Relaxed structures: P42/mnm MgF2(110) on P-3m1 MgAl2C2(0001)

2 cells of MgF2(110) on 4 of MgAl2C2(0001), with [001] along [1-100]; the film is strained by +3.8% and −3.7% in the plane and +0.5% along its normal. The learned potential PET-MAD placed the film on the substrate, for up to three pairs of terminations. DFT then relaxed up to 6 Å on each side of the interface, with the rest of the substrate held and the rest of the film rigid, and the same atoms of each slab alone.

The interface (32 Al, 32 C, 48 F and 40 Mg atoms), relaxed in r2SCAN+rVV10:
152
Lattice="0 5.8304 0 -6.7324 0 0 0 0 56" pbc="T T F"
Al -5.05 0.975 6.886
Al -1.684 0.975 6.886
Al -3.367 3.891 6.886
Al -0.001 3.891 6.886
C -3.367 1.946 7.317
C 0 1.946 7.317
C -5.05 4.861 7.317
C -1.683 4.861 7.317
Mg -6.731 0.004 8.903
Mg -3.365 0.004 8.903
Mg -5.048 2.919 8.903
Mg -1.682 2.919 8.903
C -5.049 0.973 10.459
C -1.682 0.973 10.459
C -6.732 3.888 10.459
C -3.366 3.888 10.459
Al -3.367 1.945 10.92
Al -0.001 1.945 10.92
Al -5.05 4.86 10.92
Al -1.684 4.86 10.92
Al -5.049 0.972 12.652
Al -1.683 0.972 12.652
Al -3.366 3.887 12.652
Al 0 3.887 12.652
C -3.366 1.944 13.116
C 0 1.944 13.116
C -5.049 4.859 13.116
C -1.683 4.859 13.116
Mg -3.366 0 14.67
Mg 0 0 14.67
Mg -5.049 2.915 14.67
Mg -1.683 2.915 14.67
C -5.049 0.972 16.223
C -1.683 0.972 16.223
C -3.366 3.887 16.223
C 0 3.887 16.223
Al -3.366 1.944 16.688
Al 0 1.944 16.688
Al -5.049 4.859 16.688
Al -1.683 4.859 16.688
Al -5.049 0.972 18.412
Al -1.683 0.972 18.412
Al -3.366 3.887 18.412
Al 0 3.887 18.412
C -3.366 1.944 18.876
C 0 1.944 18.876
C -5.049 4.859 18.876
C -1.683 4.859 18.876
Mg -3.366 0 20.43
Mg 0 0 20.43
Mg -5.049 2.915 20.43
Mg -1.683 2.915 20.43
C -5.049 0.972 21.983
C -1.683 0.972 21.983
C -3.366 3.887 21.983
C 0 3.887 21.983
Al -3.366 1.944 22.448
Al 0 1.944 22.448
Al -5.049 4.859 22.448
Al -1.683 4.859 22.448
Al -5.051 0.968 24.189
Al -1.683 0.976 24.173
Al -6.731 3.882 24.189
Al -3.366 3.891 24.173
C -3.37 1.943 24.631
C -1.68 4.858 24.63
C -6.729 1.943 24.651
C -5.053 4.859 24.651
Mg -0.075 0.01 26.205
Mg -4.974 2.929 26.206
Mg -1.746 2.895 26.206
Mg -3.301 5.811 26.206
C -1.673 0.969 27.657
C -3.374 3.885 27.659
C -5.028 0.996 27.977
C -0.018 3.91 27.964
Al -0.024 1.936 28.183
Al -5.024 4.851 28.185
Al -3.3 1.976 28.279
Al -1.744 4.89 28.277
F -2.79 2.038 30.164
F -2.244 4.952 30.163
F -4.557 0.49 31.439
Mg -2.514 0.574 31.41
F -0.46 0.604 31.382
Mg -5.811 2.001 31.394
F -0.472 3.405 31.435
F -4.571 3.52 31.384
Mg -2.516 3.489 31.411
Mg -5.951 4.917 31.397
F -2.526 2.026 32.722
F -2.503 4.941 32.722
F -5.847 2.014 33.384
F -5.913 4.929 33.385
Mg -5.878 0.557 34.693
F -3.852 0.555 34.698
F -1.175 0.566 34.696
Mg -2.518 2.018 34.697
Mg -5.882 3.472 34.693
F -3.853 3.481 34.694
F -1.176 3.47 34.699
Mg -2.509 4.934 34.698
F -5.88 2.016 36.004
F -5.88 4.931 36.004
F -2.513 2.016 36.672
F -2.513 4.932 36.672
F -4.54 0.556 37.969
Mg -2.513 0.559 37.969
F -0.484 0.564 37.97
Mg -5.879 2.018 37.968
F -4.54 3.472 37.969
Mg -2.513 3.474 37.969
F -0.484 3.479 37.97
Mg -5.879 4.934 37.968
F -2.514 2.016 39.264
F -2.514 4.931 39.264
F -5.88 2.016 39.932
F -5.88 4.932 39.932
Mg -5.879 0.559 41.229
F -3.851 0.564 41.23
F -1.174 0.556 41.229
Mg -2.513 2.018 41.228
Mg -5.879 3.474 41.229
F -3.851 3.479 41.23
F -1.174 3.472 41.229
Mg -2.513 4.934 41.228
F -5.88 2.016 42.524
F -5.88 4.931 42.524
F -2.513 2.016 43.192
F -2.513 4.932 43.192
F -4.535 0.558 44.513
Mg -2.513 0.559 44.468
F -0.49 0.558 44.514
Mg -5.879 2.017 44.548
F -4.535 3.474 44.513
Mg -2.513 3.474 44.468
F -0.49 3.474 44.514
Mg -5.879 4.932 44.548
F -2.514 2.015 45.782
F -2.514 4.931 45.782
F -5.878 2.017 46.531
F -5.878 4.932 46.531
Mg -2.512 2.017 47.698
Mg -2.512 4.932 47.698
Mg -5.878 0.56 47.94
F -3.781 0.558 47.907
F -1.242 0.559 47.911
Mg -5.878 3.476 47.94
F -3.781 3.473 47.907
F -1.242 3.474 47.911
F -5.88 2.017 49.124
F -5.88 4.933 49.124

The strained slab of P42/mnm MgF2(110) alone (48 F and 24 Mg atoms), relaxed in r2SCAN+rVV10:
72
Lattice="0 5.8304 0 -6.7324 0 0 0 0 33.6" pbc="T T F"
F -2.511 2.021 7.279
F -2.511 4.936 7.279
Mg -2.51 0.564 8.449
Mg -2.51 3.479 8.449
F -4.607 0.563 8.498
F -0.412 0.563 8.496
F -4.607 3.478 8.498
F -0.412 3.478 8.496
Mg -5.876 2.021 8.694
Mg -5.876 4.936 8.694
F -2.509 2.021 9.87
F -2.509 4.936 9.87
F -5.877 2.02 10.615
F -5.877 4.935 10.616
Mg -2.51 2.02 11.849
Mg -2.51 4.935 11.849
Mg -5.877 0.562 11.927
F -3.855 0.563 11.887
F -1.166 0.562 11.888
Mg -5.877 3.478 11.927
F -3.855 3.478 11.887
F -1.166 3.478 11.888
F -5.877 2.02 13.206
F -5.877 4.935 13.206
F -2.51 2.02 13.873
F -2.51 4.936 13.873
F -4.538 0.56 15.17
Mg -2.51 0.563 15.17
F -0.481 0.568 15.171
Mg -5.876 2.022 15.169
F -4.538 3.476 15.17
Mg -2.51 3.478 15.17
F -0.481 3.483 15.171
Mg -5.876 4.938 15.169
F -2.511 2.02 16.465
F -2.511 4.935 16.465
F -5.877 2.02 17.133
F -5.877 4.936 17.133
Mg -5.877 0.563 18.43
F -3.848 0.568 18.431
F -1.171 0.56 18.43
Mg -2.51 2.022 18.429
Mg -5.877 3.478 18.43
F -3.848 3.483 18.431
F -1.171 3.476 18.43
Mg -2.51 4.938 18.429
F -5.877 2.02 19.726
F -5.877 4.935 19.726
F -2.51 2.02 20.393
F -2.51 4.936 20.393
F -4.532 0.562 21.714
Mg -2.51 0.563 21.669
F -0.487 0.562 21.715
Mg -5.876 2.021 21.749
F -4.532 3.478 21.714
Mg -2.51 3.478 21.669
F -0.487 3.478 21.715
Mg -5.876 4.936 21.749
F -2.512 2.019 22.983
F -2.512 4.935 22.983
F -5.875 2.021 23.732
F -5.875 4.936 23.732
Mg -2.509 2.021 24.899
Mg -2.509 4.936 24.899
Mg -5.875 0.564 25.141
F -3.779 0.562 25.109
F -1.239 0.563 25.113
Mg -5.875 3.479 25.141
F -3.779 3.477 25.109
F -1.239 3.478 25.113
F -5.877 2.021 26.326
F -5.877 4.937 26.326
